Relaxed structures from a DFT study of an adlayer of SiH on Ir(211)

They can include metastable forms and reference structures, such as a clean host or a free molecule. Learned potentials proposed many of the starting structures, and made any amorphous part.

A slab (H19Ir72Si19), relaxed in rev-vdW-DF2 with the first 36 atoms held:
110
Lattice="10.5678 0 0 -2.1136 10.3543 0 0 0 25" pbc="T T F"
Ir 9.511 0.863 6
Ir 7.397 2.589 6
Ir 5.284 4.314 6
Ir 3.17 6.04 6
Ir 1.057 7.766 6
Ir -1.057 9.492 6
Ir 3.523 0 6.788
Ir 1.409 1.726 6.788
Ir -0.705 3.451 6.788
Ir 7.75 5.177 6.788
Ir 5.636 6.903 6.788
Ir 3.523 8.629 6.788
Ir 5.988 0.863 7.575
Ir 3.875 2.589 7.575
Ir 1.761 4.314 7.575
Ir -0.352 6.04 7.575
Ir 8.102 7.766 7.575
Ir 5.988 9.492 7.575
Ir 0 0 8.363
Ir 8.454 1.726 8.363
Ir 6.341 3.451 8.363
Ir 4.227 5.177 8.363
Ir 2.114 6.903 8.363
Ir 0 8.629 8.363
Ir 2.466 0.863 9.151
Ir 0.352 2.589 9.151
Ir 8.806 4.314 9.151
Ir 6.693 6.04 9.151
Ir 4.579 7.766 9.151
Ir 2.466 9.492 9.151
Ir 7.045 0 9.938
Ir 4.932 1.726 9.938
Ir 2.818 3.451 9.938
Ir 0.705 5.177 9.938
Ir -1.409 6.903 9.938
Ir 7.045 8.629 9.938
Ir -1.038 9.473 10.645
Ir 9.502 0.861 10.675
Ir 7.389 2.575 10.666
Ir 5.274 4.315 10.673
Ir 3.152 6.039 10.677
Ir 1.059 7.741 10.662
Ir 3.538 0.012 11.511
Ir 1.4 1.708 11.506
Ir -0.688 3.432 11.524
Ir 7.759 5.184 11.49
Ir 5.625 6.903 11.507
Ir 3.512 8.617 11.523
Ir 3.871 2.581 12.237
Ir 5.977 0.867 12.274
Ir 1.754 4.309 12.274
Ir -0.354 6.029 12.3
Ir 8.118 7.754 12.28
Ir 5.989 9.49 12.264
Ir 6.332 3.447 13.006
Ir 0.024 8.633 12.964
Ir 8.437 10.327 12.97
Ir 8.432 1.674 13.088
Ir 4.196 5.233 13.06
Ir 2.102 6.936 13.176
Ir 8.712 4.287 13.807
Ir 4.611 7.906 13.94
Ir 6.692 6.028 13.956
Ir 2.325 0.78 14.102
Ir 2.403 9.534 14.059
Ir 0.289 2.707 14.216
Ir 2.91 3.378 14.536
Ir 5.117 1.884 14.919
Ir 7.256 8.658 14.947
Si 9.649 0.795 14.978
Si 5.192 4.294 15.03
Si -0.991 9.246 14.965
Ir 0.193 5.439 15.105
Si 2.626 5.604 15.071
Si 7.425 2.707 15.177
Si 1.027 7.74 15.206
Ir 7.407 0.312 15.392
Si 8.345 5.766 15.69
Si 5.719 7.06 15.787
Si 3.715 8.915 15.938
Si 3.681 0.181 16.097
Si 1.477 1.744 16.212
H 3.291 6.071 16.323
H 1.964 7.71 16.416
Si -0.011 3.52 16.521
H 5.243 4.63 16.492
H 7.388 3.269 16.569
Si 3.565 2.647 16.675
Ir -0.991 7.614 16.689
H 7.719 5.086 16.878
H 0.726 0.649 16.985
Si 5.77 0.892 17.011
H 5.32 6.54 17.117
H 0.811 9.775 17.14
H 9.251 3.183 17.16
H 3.748 8.221 17.267
Si 7.506 8.568 17.359
Si 0.506 5.714 17.481
Si 8.355 0.141 17.651
H 3.961 3.388 17.916
H 1.85 6.11 18.006
H 8.907 1.411 18.212
H 6.049 1.811 18.165
H 6.768 7.634 18.285
H 5.184 10.05 18.645
Si -1.156 6.309 18.911
Si -0.512 8.491 18.898
H 8.1 5.643 19.182
H 0.915 8.775 19.256
H -1.385 9.509 19.567

A slab (H19Ir72Si19), relaxed in rev-vdW-DF2 with the first 36 atoms held:
110
Lattice="10.5678 0 0 -2.1136 10.3543 0 0 0 25" pbc="T T F"
Ir 9.511 0.863 6
Ir 7.397 2.589 6
Ir 5.284 4.314 6
Ir 3.17 6.04 6
Ir 1.057 7.766 6
Ir -1.057 9.492 6
Ir 3.523 0 6.788
Ir 1.409 1.726 6.788
Ir -0.705 3.451 6.788
Ir 7.75 5.177 6.788
Ir 5.636 6.903 6.788
Ir 3.523 8.629 6.788
Ir 5.988 0.863 7.575
Ir 3.875 2.589 7.575
Ir 1.761 4.314 7.575
Ir -0.352 6.04 7.575
Ir 8.102 7.766 7.575
Ir 5.988 9.492 7.575
Ir 0 0 8.363
Ir 8.454 1.726 8.363
Ir 6.341 3.451 8.363
Ir 4.227 5.177 8.363
Ir 2.114 6.903 8.363
Ir 0 8.629 8.363
Ir 2.466 0.863 9.151
Ir 0.352 2.589 9.151
Ir 8.806 4.314 9.151
Ir 6.693 6.04 9.151
Ir 4.579 7.766 9.151
Ir 2.466 9.492 9.151
Ir 7.045 0 9.938
Ir 4.932 1.726 9.938
Ir 2.818 3.451 9.938
Ir 0.705 5.177 9.938
Ir -1.409 6.903 9.938
Ir 7.045 8.629 9.938
Ir 3.186 6.026 10.645
Ir 1.039 7.778 10.645
Ir 9.504 0.852 10.661
Ir 7.388 2.58 10.661
Ir 5.276 4.305 10.669
Ir -1.064 9.482 10.669
Ir 1.414 1.73 11.518
Ir 9.859 3.446 11.509
Ir 7.753 5.183 11.518
Ir 5.632 6.892 11.545
Ir 3.525 8.632 11.495
Ir 1.399 10.348 11.545
Ir 1.759 4.313 12.246
Ir -0.353 6.038 12.246
Ir 5.982 0.857 12.264
Ir 3.869 2.586 12.271
Ir 8.101 7.759 12.272
Ir 5.984 9.484 12.264
Ir 2.118 6.908 12.921
Ir 0.033 0.012 13.035
Ir 8.484 1.762 13.02
Ir 6.346 3.486 13.034
Ir 4.187 5.145 13.082
Ir -0.024 8.584 13.082
Ir 2.454 0.789 14.086
Ir 0.354 2.578 14.069
Ir 8.796 4.314 14.069
Ir 6.622 6.014 14.085
Ir 4.512 7.705 14.089
Ir 2.419 9.414 14.09
Ir 0.762 5.248 14.56
Ir 7.129 0.102 14.723
Ir 4.982 1.817 14.762
Ir 7.124 8.696 14.762
Si 9.442 0.777 15.037
Si 7.328 2.504 15.037
Si 3.019 6.082 15.031
Si 1.127 7.626 15.031
Si 5.325 4.229 15.141
Si -1.149 9.514 15.142
Ir 3.024 3.784 15.347
Ir -1.126 7.171 15.344
Si 1.619 1.949 15.958
Si -0.493 3.71 16.044
Si 7.926 5.428 15.957
Si 3.598 0.124 16.139
Si 5.743 7.001 16.138
Si 3.523 8.629 16.139
H 9.615 0.958 16.514
H 7.47 2.708 16.514
H 5.886 4.214 16.545
H -1.273 10.057 16.548
Si 5.872 0.617 16.68
Si 5.772 9.327 16.68
H 9.274 2.73 16.866
Si 3.931 2.322 16.984
Si 7.831 7.764 16.985
H 4.947 6.157 17.084
H 0.818 9.528 17.084
H 0.978 1.726 17.297
H 7.837 4.755 17.296
H 2.887 7.85 17.258
Si 2.605 4.456 17.625
Si -0.382 6.897 17.62
H 6.487 1.21 17.907
H 6.23 10.048 17.907
H 4.949 2.812 17.967
Si 0.372 4.773 17.974
H 8.107 8.862 17.965
H 3.608 5.361 18.27
H 0.296 8.064 18.268
H 2.772 3.181 18.49
H 8.899 6.805 18.48
H -0.075 4.23 19.308
